Relaxed structures from a DFT study of Cu at the Σ5 (310)[001] symmetric tilt grain boundary in fcc Rh

They can include metastable forms and reference structures, such as a clean host or a free molecule. Learned potentials proposed many of the starting structures, and made any amorphous part.

A periodic cell (CuRh151), relaxed in r2SCAN with the first 24 atoms held:
152
Lattice="7.6012 6.0093 0 -7.6012 6.0093 0 0 0 23.541" pbc="T T T"
Rh -1.9 2.79 0.584
Rh 1.9 2.79 0.584
Rh -1.9 8.799 0.584
Rh 1.9 8.799 0.584
Rh 0 0.885 0.99
Rh -3.801 6.894 0.99
Rh 0 6.894 0.99
Rh 3.801 6.894 0.99
Rh -5.701 5.105 1.767
Rh -1.9 5.105 1.767
Rh 1.9 5.105 1.767
Rh 5.701 5.105 1.767
Rh -1.9 2.1 21.774
Rh 1.9 2.1 21.774
Rh -1.9 8.109 21.774
Rh 1.9 8.109 21.774
Rh -3.8 3.89 22.551
Rh 0 3.889 22.551
Rh 3.8 3.89 22.551
Rh 0 9.899 22.551
Rh -5.701 5.795 22.957
Rh -1.9 5.795 22.957
Rh 1.9 5.794 22.957
Rh 5.701 5.795 22.957
Rh -3.801 3.296 2.268
Rh 0 3.299 2.264
Rh 3.801 3.296 2.269
Rh -0.001 9.308 2.265
Rh -1.89 1.505 2.859
Rh -5.698 7.509 2.855
Rh -1.9 7.51 2.855
Rh 1.893 7.514 2.859
Rh -3.801 5.692 3.484
Rh 0 5.693 3.484
Rh 3.8 5.698 3.481
Rh -0.002 11.703 3.484
Rh -1.9 3.888 4.11
Rh 1.9 3.89 4.112
Rh -1.901 9.899 4.113
Rh 1.899 9.897 4.11
Rh 0.007 2.093 4.692
Rh -3.8 8.101 4.696
Rh -0.006 8.103 4.691
Rh 3.801 8.105 4.69
Rh -5.7 6.307 5.264
Rh -1.904 6.307 5.265
Rh 1.898 6.31 5.262
Rh 5.701 6.31 5.262
Rh -3.802 4.499 5.889
Rh -0.002 4.502 5.886
Rh 3.799 4.499 5.882
Rh -0.002 10.51 5.886
Rh -1.901 2.686 6.509
Rh 1.897 2.683 6.508
Rh -1.901 8.692 6.508
Rh 1.896 8.695 6.509
Rh -0.003 0.892 7.085
Rh -3.805 6.908 7.09
Rh -0.005 6.901 7.085
Rh 3.797 6.896 7.083
Rh -5.706 5.108 7.659
Rh -1.902 5.109 7.66
Rh 1.909 5.102 7.656
Rh 5.686 5.101 7.656
Rh -3.803 3.301 8.289
Rh 0.01 3.3 8.287
Cu 3.797 3.284 8.29
Rh -0.014 9.309 8.287
Rh -5.698 7.501 8.926
Rh -1.913 7.502 8.925
Rh 1.894 7.491 8.918
Rh 5.701 7.491 8.918
Rh -3.804 5.708 9.502
Rh 0.001 5.697 9.501
Rh 3.797 5.7 9.492
Rh -0.007 11.705 9.501
Rh -1.899 3.889 9.994
Rh 1.904 3.886 9.982
Rh -1.912 9.895 9.981
Rh 1.894 9.897 9.994
Rh -0.004 2.1 10.798
Rh -3.803 8.095 10.807
Rh 0.001 8.11 10.795
Rh 3.8 8.098 10.789
Rh -5.714 6.2 11.185
Rh -1.893 6.201 11.185
Rh 1.903 6.199 11.181
Rh 5.692 6.198 11.181
Rh 1.899 3.241 12.341
Rh -1.905 9.249 12.341
Rh -1.906 3.235 12.351
Rh 1.9 9.244 12.351
Rh -3.807 5.135 12.76
Rh -0.005 5.136 12.765
Rh 3.795 5.137 12.764
Rh -0.008 11.144 12.765
Rh -5.705 6.93 13.527
Rh -1.906 6.93 13.527
Rh 1.896 6.926 13.529
Rh 5.697 6.927 13.528
Rh -0.001 2.723 14.029
Rh -3.804 8.731 14.026
Rh -0.005 8.732 14.03
Rh 3.797 8.733 14.036
Rh -5.706 4.519 14.621
Rh -1.904 4.519 14.622
Rh 1.897 4.518 14.621
Rh 5.696 4.518 14.62
Rh -0.002 0.323 15.247
Rh -3.804 6.333 15.246
Rh -0.004 6.332 15.248
Rh 3.798 6.332 15.248
Rh -1.9 2.127 15.875
Rh 1.901 2.127 15.876
Rh -1.902 8.136 15.876
Rh 1.899 8.136 15.876
Rh -3.802 3.921 16.453
Rh -0.002 3.921 16.453
Rh 3.799 3.919 16.453
Rh -0.002 9.93 16.453
Rh -5.704 5.711 17.03
Rh -1.904 5.711 17.03
Rh 1.897 5.711 17.029
Rh 5.698 5.711 17.029
Rh -0.002 1.51 17.652
Rh -3.803 7.519 17.652
Rh -0.003 7.519 17.652
Rh 3.799 7.519 17.651
Rh -1.901 3.318 18.276
Rh 1.899 3.318 18.275
Rh -1.901 9.328 18.276
Rh 1.899 9.327 18.276
Rh -3.803 5.108 18.853
Rh -0.003 5.108 18.853
Rh 3.798 5.108 18.852
Rh -0.002 11.118 18.853
Rh -5.704 6.903 19.428
Rh -1.904 6.903 19.428
Rh 1.897 6.902 19.427
Rh 5.697 6.902 19.427
Rh -0.002 2.697 20.058
Rh -3.802 8.707 20.058
Rh -0.001 8.706 20.057
Rh 3.799 8.706 20.057
Rh -5.701 4.511 20.687
Rh -1.901 4.511 20.687
Rh 1.9 4.511 20.686
Rh 5.701 4.511 20.686
Rh 0 0.296 21.272
Rh -3.801 6.306 21.272
Rh 0 6.306 21.272
Rh 3.8 6.305 21.27

A periodic cell (CuRh152), relaxed in r2SCAN with the first 24 atoms held:
153
Lattice="7.6012 6.0093 0 -7.6012 6.0093 0 0 0 23.541" pbc="T T T"
Rh -1.9 2.79 0.584
Rh 1.9 2.79 0.584
Rh -1.9 8.799 0.584
Rh 1.9 8.799 0.584
Rh 0 0.885 0.99
Rh -3.801 6.894 0.99
Rh 0 6.894 0.99
Rh 3.801 6.894 0.99
Rh -5.701 5.105 1.767
Rh -1.9 5.105 1.767
Rh 1.9 5.105 1.767
Rh 5.701 5.105 1.767
Rh -1.9 2.1 21.774
Rh 1.9 2.1 21.774
Rh -1.9 8.109 21.774
Rh 1.9 8.109 21.774
Rh -3.8 3.89 22.551
Rh 0 3.889 22.551
Rh 3.8 3.89 22.551
Rh 0 9.899 22.551
Rh -5.701 5.795 22.957
Rh -1.9 5.795 22.957
Rh 1.9 5.794 22.957
Rh 5.701 5.795 22.957
Rh -3.799 3.295 2.254
Rh 0 3.291 2.266
Rh 3.799 3.296 2.255
Rh 0 9.305 2.25
Rh -5.702 7.505 2.846
Rh -1.903 7.503 2.841
Rh 1.904 7.504 2.841
Rh 5.705 7.505 2.846
Rh -3.806 5.686 3.474
Rh 0 5.68 3.48
Rh 3.805 5.686 3.474
Rh 0 11.696 3.474
Rh -1.904 3.876 4.104
Rh 1.902 3.876 4.103
Rh -1.899 9.886 4.09
Rh 1.899 9.886 4.091
Rh 0 8.088 4.644
Rh 0 2.076 4.683
Rh -3.809 8.092 4.67
Rh 3.809 8.092 4.67
Rh -1.913 6.298 5.242
Rh 1.912 6.298 5.242
Rh -5.709 6.297 5.253
Rh 5.707 6.296 5.253
Rh -3.815 4.482 5.865
Rh -0.002 4.479 5.867
Rh 3.811 4.482 5.864
Rh -0.002 10.494 5.865
Rh -1.891 2.669 6.507
Rh 1.887 2.67 6.507
Rh -1.881 8.674 6.462
Rh 1.877 8.673 6.462
Rh -3.813 6.888 7.05
Rh -0.004 6.885 7.031
Rh -0.003 0.89 7.108
Rh 3.808 6.887 7.051
Rh -5.727 5.091 7.646
Rh -1.903 5.078 7.622
Rh 1.896 5.078 7.621
Rh 5.721 5.091 7.644
Rh -3.847 3.253 8.213
Rh 3.84 3.253 8.213
Rh -0.003 3.291 8.322
Rh -0.002 9.273 8.262
Rh -5.724 7.47 8.943
Rh -1.895 7.453 8.883
Rh 1.889 7.452 8.884
Rh 5.716 7.47 8.94
Rh -3.811 5.692 9.421
Rh -0.002 5.741 9.412
Rh 3.807 5.689 9.421
Rh -0.002 11.686 9.52
Rh -2.134 3.868 9.947
Rh 2.128 3.868 9.945
Rh -1.902 9.833 9.959
Rh 1.896 9.833 9.96
Rh 3.773 8.05 10.768
Rh -3.773 8.051 10.767
Rh -0.001 8.082 10.78
Cu -0.002 3.797 10.968
Rh -5.572 6.053 11.187
Rh 5.566 6.05 11.188
Rh -1.907 6.154 11.184
Rh 1.902 6.154 11.184
Rh -0.005 1.475 11.694
Rh -1.919 9.245 12.348
Rh 1.912 9.245 12.348
Rh -2.003 3.276 12.367
Rh 1.996 3.275 12.367
Rh -0.005 11.09 12.784
Rh -3.806 5.156 12.859
Rh 3.794 5.159 12.857
Rh -0.006 5.275 12.914
Rh -5.703 6.954 13.514
Rh 5.696 6.955 13.515
Rh -1.916 6.946 13.551
Rh 1.907 6.947 13.551
Rh -0.003 8.735 14.044
Rh -0.003 2.785 14.057
Rh -3.787 8.744 14.087
Rh 3.781 8.745 14.088
Rh -5.717 4.53 14.643
Rh 5.709 4.53 14.643
Rh -1.906 4.542 14.674
Rh 1.901 4.54 14.674
Rh -0.003 0.34 15.256
Rh -3.813 6.347 15.274
Rh 3.808 6.347 15.274
Rh -0.001 6.35 15.31
Rh -1.895 2.142 15.89
Rh 1.893 2.141 15.891
Rh 1.892 8.15 15.904
Rh -1.895 8.15 15.904
Rh -3.807 3.937 16.478
Rh -0.002 3.928 16.49
Rh 3.804 3.936 16.478
Rh -0.002 9.943 16.469
Rh -5.71 5.724 17.044
Rh 5.704 5.725 17.044
Rh -1.898 5.724 17.068
Rh 1.893 5.723 17.068
Rh -0.003 1.518 17.667
Rh -3.805 7.529 17.666
Rh -0.003 7.538 17.688
Rh 3.8 7.53 17.666
Rh -1.903 3.325 18.292
Rh 1.901 3.325 18.292
Rh -1.902 9.336 18.293
Rh 1.899 9.337 18.293
Rh -3.804 5.118 18.866
Rh -0.002 5.122 18.879
Rh 3.8 5.117 18.866
Rh -0.002 11.123 18.865
Rh -5.704 6.907 19.437
Rh -1.907 6.911 19.445
Rh 1.901 6.912 19.445
Rh 5.697 6.906 19.438
Rh -0.002 2.7 20.065
Rh -3.803 8.714 20.069
Rh -0.001 8.717 20.076
Rh 3.8 8.714 20.069
Rh -5.7 4.514 20.695
Rh -1.9 4.514 20.695
Rh 1.901 4.515 20.694
Rh 5.7 4.514 20.696
Rh 0 0.3 21.277
Rh -3.802 6.311 21.282
Rh -0.001 6.31 21.284
Rh 3.801 6.311 21.282

A slab (CuRh151), relaxed in r2SCAN with the first 24 atoms held:
152
Lattice="7.6012 6.0093 0 -7.6012 6.0093 0 0 0 35.29" pbc="T T F"
Rh -1.902 2.07 15.888
Rh 1.899 2.069 15.888
Rh -1.902 8.079 15.888
Rh 1.899 8.079 15.888
Rh -3.802 3.863 16.633
Rh -0.002 3.863 16.633
Rh 3.799 3.863 16.633
Rh -0.002 9.872 16.633
Rh -5.702 5.768 17.058
Rh -1.902 5.768 17.058
Rh 1.899 5.768 17.058
Rh 5.699 5.768 17.058
Rh -1.902 2.848 18.229
Rh 1.899 2.848 18.229
Rh -1.902 8.857 18.229
Rh 1.899 8.857 18.229
Rh -0.002 0.94 18.611
Rh -3.802 6.949 18.611
Rh -0.002 6.949 18.611
Rh 3.799 6.949 18.611
Rh -5.702 5.164 19.42
Rh -1.902 5.164 19.42
Rh 1.899 5.164 19.42
Rh 5.699 5.164 19.42
Rh -1.905 3.29 6.496
Rh 1.895 3.29 6.496
Rh -1.906 9.299 6.496
Rh 1.895 9.299 6.496
Rh -3.805 5.056 7.044
Rh -0.005 5.056 7.044
Rh 3.796 5.056 7.044
Rh -0.005 11.065 7.044
Rh -5.705 6.869 7.574
Rh -1.905 6.869 7.574
Rh 1.896 6.869 7.574
Rh 5.697 6.869 7.574
Rh -0.005 2.651 8.12
Rh -3.806 8.66 8.12
Rh -0.005 8.66 8.12
Rh 3.795 8.66 8.12
Rh -1.906 4.492 8.76
Rh 1.895 4.493 8.76
Rh -1.905 10.502 8.76
Rh 1.895 10.502 8.76
Rh -0.004 0.301 9.366
Rh -3.805 6.31 9.366
Rh -0.004 6.31 9.366
Rh 3.797 6.31 9.366
Rh -1.904 2.076 9.947
Rh 1.897 2.076 9.947
Rh -1.904 8.085 9.947
Rh 1.897 8.085 9.947
Rh -3.805 3.881 10.556
Rh -0.004 3.881 10.556
Rh 3.797 3.881 10.556
Rh -0.004 9.89 10.556
Rh -5.704 5.673 11.142
Rh -1.903 5.673 11.142
Rh 1.897 5.673 11.142
Rh 5.698 5.673 11.142
Rh -0.003 1.471 11.762
Rh -3.804 7.48 11.762
Rh -0.003 7.48 11.762
Rh 3.797 7.48 11.762
Rh -1.902 3.263 12.361
Rh 1.898 3.263 12.361
Rh -1.903 9.273 12.361
Rh 1.898 9.273 12.361
Rh -3.803 5.067 12.951
Rh -0.003 5.067 12.951
Rh 3.798 5.067 12.951
Rh -0.003 11.077 12.951
Rh -5.704 6.868 13.543
Rh -1.904 6.868 13.543
Rh 1.897 6.868 13.543
Rh 5.698 6.868 13.544
Rh -0.003 2.662 14.162
Rh -3.803 8.671 14.162
Rh -0.003 8.671 14.162
Rh 3.798 8.671 14.162
Rh -1.902 4.473 14.779
Rh 1.899 4.473 14.78
Rh -1.902 10.483 14.779
Rh 1.899 10.482 14.779
Rh -0.001 0.261 15.372
Rh -3.802 6.271 15.372
Rh -0.001 6.271 15.372
Rh 3.799 6.27 15.372
Rh -3.802 3.356 19.916
Rh -0.001 3.356 19.915
Rh 3.8 3.354 19.918
Rh -0.001 9.363 19.918
Rh -1.902 1.558 20.496
Rh 1.898 1.558 20.496
Rh -1.902 7.569 20.495
Rh 1.9 7.567 20.496
Rh -3.803 5.757 21.125
Rh -0.003 5.757 21.125
Rh 3.8 5.755 21.127
Rh -0.005 11.764 21.126
Rh -1.904 3.951 21.745
Rh 1.897 3.95 21.746
Rh 1.898 9.96 21.747
Rh -1.904 9.956 21.761
Rh -0.002 2.15 22.331
Rh -3.804 8.159 22.332
Rh -0.001 8.159 22.331
Rh 3.798 8.159 22.331
Rh -5.702 6.36 22.921
Rh -1.903 6.358 22.922
Rh 1.897 6.36 22.921
Rh 5.699 6.359 22.923
Rh -3.803 4.564 23.523
Rh -0.003 4.564 23.524
Rh 3.791 4.566 23.532
Rh 0.004 10.576 23.532
Rh -1.903 2.756 24.142
Rh 1.899 2.755 24.147
Rh -1.903 8.768 24.141
Rh 1.896 8.765 24.148
Rh 0 0.966 24.728
Rh -3.801 6.971 24.732
Rh -0.007 6.971 24.731
Rh 3.794 6.976 24.729
Rh -5.701 5.171 25.332
Rh -1.904 5.174 25.344
Rh 1.894 5.171 25.332
Rh 5.697 5.174 25.338
Rh -3.8 3.397 25.92
Rh -0.008 3.397 25.921
Rh 3.796 3.39 25.927
Rh -0.003 9.4 25.926
Rh -1.905 1.566 26.521
Rh 1.9 1.577 26.528
Rh -1.905 7.597 26.515
Rh 1.891 7.586 26.528
Rh -3.799 5.744 27.169
Rh -0.012 5.745 27.169
Rh 3.796 5.741 27.163
Rh -0.005 11.75 27.162
Rh -1.905 3.934 27.681
Rh 1.883 3.956 27.709
Rh -1.903 9.954 27.704
Rh 1.909 9.964 27.709
Rh -0.001 2.132 28.239
Rh 3.792 8.142 28.239
Rh -3.808 8.15 28.244
Rh -0.002 8.151 28.245
Cu -1.906 6.374 28.743
Rh -5.7 6.377 28.782
Rh 1.89 6.378 28.782
Rh 5.696 6.382 28.79

A slab (CuRh152), relaxed in r2SCAN with the first 24 atoms held:
153
Lattice="7.6012 6.0093 0 -7.6012 6.0093 0 0 0 35.29" pbc="T T F"
Rh -1.902 2.07 15.888
Rh 1.899 2.069 15.888
Rh -1.902 8.079 15.888
Rh 1.899 8.079 15.888
Rh -3.802 3.863 16.633
Rh -0.002 3.863 16.633
Rh 3.799 3.863 16.633
Rh -0.002 9.872 16.633
Rh -5.702 5.768 17.058
Rh -1.902 5.768 17.058
Rh 1.899 5.768 17.058
Rh 5.699 5.768 17.058
Rh -1.902 2.848 18.229
Rh 1.899 2.848 18.229
Rh -1.902 8.857 18.229
Rh 1.899 8.857 18.229
Rh -0.002 0.94 18.611
Rh -3.802 6.949 18.611
Rh -0.002 6.949 18.611
Rh 3.799 6.949 18.611
Rh -5.702 5.164 19.42
Rh -1.902 5.164 19.42
Rh 1.899 5.164 19.42
Rh 5.699 5.164 19.42
Rh -1.906 3.291 6.493
Rh 1.895 3.291 6.493
Rh -1.906 9.3 6.493
Rh 1.895 9.3 6.493
Rh -3.805 5.057 7.041
Rh -0.005 5.057 7.041
Rh 3.796 5.057 7.041
Rh -0.005 11.066 7.041
Rh -5.705 6.87 7.572
Rh -1.905 6.87 7.572
Rh 1.896 6.87 7.572
Rh 5.697 6.87 7.572
Rh -0.005 2.652 8.118
Rh -3.806 8.661 8.118
Rh -0.006 8.661 8.118
Rh 3.795 8.661 8.118
Rh -1.906 4.493 8.757
Rh 1.895 4.493 8.757
Rh -1.906 10.503 8.757
Rh 1.895 10.503 8.757
Rh -0.004 0.302 9.364
Rh -3.804 6.311 9.364
Rh -0.004 6.311 9.364
Rh 3.797 6.311 9.364
Rh -1.904 2.077 9.945
Rh 1.897 2.077 9.945
Rh -1.904 8.086 9.945
Rh 1.897 8.086 9.945
Rh -3.805 3.882 10.554
Rh -0.004 3.882 10.554
Rh 3.797 3.882 10.554
Rh -0.004 9.891 10.554
Rh -5.704 5.674 11.14
Rh -1.903 5.674 11.14
Rh 1.897 5.674 11.14
Rh 5.698 5.674 11.14
Rh -0.003 1.472 11.761
Rh -3.804 7.481 11.761
Rh -0.003 7.481 11.761
Rh 3.797 7.481 11.761
Rh -1.903 3.264 12.36
Rh 1.898 3.264 12.36
Rh -1.903 9.273 12.36
Rh 1.898 9.273 12.36
Rh -3.804 5.068 12.95
Rh 3.798 5.068 12.95
Rh -0.003 11.077 12.95
Rh -0.003 5.068 12.95
Rh -5.704 6.869 13.542
Rh -1.904 6.869 13.543
Rh 1.897 6.869 13.543
Rh 5.698 6.869 13.543
Rh -0.003 2.662 14.161
Rh -3.803 8.671 14.161
Rh -0.003 8.671 14.161
Rh 3.798 8.672 14.161
Rh -1.902 4.473 14.778
Rh 1.899 4.473 14.779
Rh -1.902 10.483 14.778
Rh 1.898 10.483 14.778
Rh -0.001 0.261 15.371
Rh -3.802 6.271 15.371
Rh -0.001 6.271 15.371
Rh 3.8 6.27 15.371
Rh -3.801 3.353 19.919
Rh -0.001 3.354 19.918
Rh 3.8 3.353 19.919
Rh -0.001 9.369 19.909
Rh -1.902 1.558 20.498
Rh 1.899 1.558 20.498
Rh -1.9 7.567 20.498
Rh 1.897 7.567 20.498
Rh -3.805 5.756 21.129
Rh -0.003 5.755 21.127
Rh 3.799 5.756 21.129
Rh -0.003 11.767 21.126
Rh -1.904 3.951 21.75
Rh 1.897 3.951 21.749
Rh -1.902 9.959 21.749
Rh 1.895 9.959 21.749
Rh -0.003 2.149 22.336
Rh -3.805 8.159 22.335
Rh -0.003 8.16 22.323
Rh 3.799 8.159 22.335
Rh -5.704 6.359 22.927
Rh -1.904 6.359 22.921
Rh 1.899 6.359 22.921
Rh 5.699 6.358 22.928
Rh -3.807 4.562 23.529
Rh -0.004 4.563 23.531
Rh 3.8 4.562 23.528
Rh -0.003 10.577 23.527
Rh -1.898 8.766 24.139
Rh 1.892 8.766 24.139
Rh -1.904 2.756 24.153
Rh 1.898 2.757 24.152
Rh -0.004 0.966 24.739
Rh -3.805 6.974 24.733
Rh -0.004 6.979 24.726
Rh 3.798 6.973 24.733
Rh -5.705 5.17 25.344
Rh -1.909 5.167 25.334
Rh 1.903 5.168 25.335
Rh 5.698 5.169 25.344
Rh -3.807 3.394 25.927
Rh -0.003 3.388 25.926
Rh 3.798 3.394 25.928
Rh -0.003 9.4 25.924
Rh -1.907 1.575 26.538
Rh 1.896 1.575 26.539
Rh -1.911 7.591 26.526
Rh 1.902 7.592 26.526
Rh -0.005 5.789 27.085
Rh -3.8 5.745 27.18
Rh 3.788 5.745 27.18
Rh -0.005 11.756 27.17
Rh -1.931 3.944 27.737
Rh 1.921 3.943 27.736
Rh -1.904 9.966 27.719
Rh 1.894 9.966 27.718
Rh -3.791 8.139 28.25
Rh -0.005 8.157 28.242
Rh -0.006 2.143 28.27
Rh 3.783 8.139 28.251
Rh -5.706 6.378 28.802
Rh -1.875 6.369 28.812
Rh 1.865 6.369 28.812
Rh 5.695 6.377 28.801
Cu -0.005 4.556 29.287

A slab (CuRh151), relaxed in r2SCAN with the first 24 atoms held:
152
Lattice="7.6012 6.0093 0 -7.6012 6.0093 0 0 0 35.29" pbc="T T F"
Rh -1.902 2.07 15.888
Rh 1.899 2.069 15.888
Rh -1.902 8.079 15.888
Rh 1.899 8.079 15.888
Rh -3.802 3.863 16.633
Rh -0.002 3.863 16.633
Rh 3.799 3.863 16.633
Rh -0.002 9.872 16.633
Rh -5.702 5.768 17.058
Rh -1.902 5.768 17.058
Rh 1.899 5.768 17.058
Rh 5.699 5.768 17.058
Rh -1.902 2.848 18.229
Rh 1.899 2.848 18.229
Rh -1.902 8.857 18.229
Rh 1.899 8.857 18.229
Rh -0.002 0.94 18.611
Rh -3.802 6.949 18.611
Rh -0.002 6.949 18.611
Rh 3.799 6.949 18.611
Rh -5.702 5.164 19.42
Rh -1.902 5.164 19.42
Rh 1.899 5.164 19.42
Rh 5.699 5.164 19.42
Rh -1.905 3.29 6.495
Rh 1.895 3.29 6.495
Rh -1.905 9.299 6.495
Rh 1.895 9.299 6.495
Rh -3.805 5.056 7.043
Rh -0.005 5.056 7.043
Rh 3.796 5.056 7.043
Rh -0.005 11.065 7.043
Rh -5.705 6.869 7.573
Rh -1.904 6.869 7.573
Rh 1.896 6.869 7.573
Rh 5.697 6.869 7.573
Rh -0.005 2.651 8.12
Rh -3.806 8.66 8.12
Rh -0.005 8.66 8.12
Rh 3.795 8.66 8.12
Rh -1.905 4.493 8.759
Rh 1.895 4.493 8.759
Rh -1.905 10.502 8.759
Rh 1.895 10.502 8.759
Rh -0.004 0.301 9.366
Rh -3.804 6.311 9.365
Rh -0.004 6.311 9.366
Rh 3.797 6.311 9.365
Rh -1.904 2.076 9.947
Rh 1.897 2.076 9.947
Rh -1.904 8.085 9.947
Rh 1.897 8.085 9.947
Rh -3.804 3.881 10.556
Rh -0.004 3.881 10.556
Rh 3.797 3.881 10.556
Rh -0.004 9.89 10.556
Rh -5.704 5.674 11.141
Rh -1.903 5.674 11.141
Rh 1.897 5.674 11.141
Rh 5.698 5.674 11.141
Rh -0.003 1.471 11.762
Rh -3.804 7.481 11.762
Rh -0.003 7.481 11.762
Rh 3.797 7.481 11.762
Rh -1.902 3.263 12.361
Rh 1.898 3.264 12.361
Rh -1.902 9.273 12.361
Rh 1.898 9.273 12.361
Rh -3.803 5.068 12.951
Rh -0.003 5.067 12.951
Rh 3.798 5.067 12.951
Rh -0.003 11.077 12.951
Rh -5.704 6.868 13.543
Rh -1.904 6.868 13.543
Rh 1.897 6.868 13.543
Rh 5.698 6.868 13.543
Rh -0.003 2.662 14.162
Rh -3.803 8.671 14.162
Rh -0.003 8.671 14.162
Rh 3.798 8.671 14.162
Rh -1.902 4.473 14.779
Rh 1.899 4.473 14.779
Rh -1.902 10.482 14.779
Rh 1.899 10.482 14.779
Rh -0.001 0.261 15.372
Rh -3.802 6.271 15.371
Rh -0.001 6.271 15.372
Rh 3.799 6.27 15.371
Rh -3.802 3.355 19.916
Rh -0.001 3.355 19.916
Rh 3.8 3.356 19.915
Rh -0.001 9.365 19.916
Rh -1.902 1.557 20.497
Rh 1.9 1.56 20.497
Rh -1.903 7.569 20.497
Rh 1.899 7.567 20.497
Rh -3.804 5.758 21.125
Rh -0.004 5.756 21.126
Rh 3.797 5.755 21.134
Rh -0.002 11.765 21.126
Rh -1.904 3.951 21.746
Rh 1.897 3.953 21.748
Rh -1.905 9.962 21.748
Rh 1.898 9.961 21.746
Rh 0 2.151 22.329
Rh -3.804 8.16 22.335
Rh -0.006 8.161 22.33
Rh 3.797 8.159 22.331
Rh -5.702 6.358 22.924
Rh -1.905 6.359 22.924
Rh 1.891 6.361 22.931
Rh 5.705 6.361 22.931
Rh -3.804 4.565 23.523
Rh -0.002 4.563 23.525
Rh 3.797 4.566 23.524
Rh -0.005 10.572 23.526
Rh -1.902 2.759 24.142
Rh 1.899 2.756 24.149
Rh -1.907 8.765 24.148
Rh 1.895 8.768 24.141
Rh -0.005 0.965 24.723
Rh -3.806 6.979 24.74
Rh -0.003 6.975 24.723
Rh 3.796 6.98 24.73
Rh -5.703 5.172 25.337
Rh -1.906 5.172 25.337
Rh 1.898 5.167 25.343
Rh 5.695 5.166 25.343
Rh -3.804 3.392 25.916
Rh -0.006 3.396 25.92
Rh 3.796 3.384 25.933
Rh -0.004 9.405 25.919
Rh -1.908 1.575 26.52
Rh 1.89 1.572 26.532
Rh -1.902 7.581 26.532
Rh 1.898 7.585 26.52
Rh -3.806 5.739 27.152
Rh -0.009 5.747 27.171
Rh 3.796 5.736 27.161
Rh -0.005 11.755 27.17
Rh -1.913 3.953 27.71
Rh 1.881 3.955 27.705
Rh -1.891 9.964 27.705
Rh 1.902 9.963 27.71
Rh -0.007 2.136 28.232
Rh -0.003 8.146 28.232
Rh 3.795 8.148 28.238
Cu -3.808 8.155 28.232
Rh -5.702 6.379 28.781
Rh -1.911 6.382 28.782
Rh 1.895 6.395 28.791
Rh 5.697 6.395 28.793
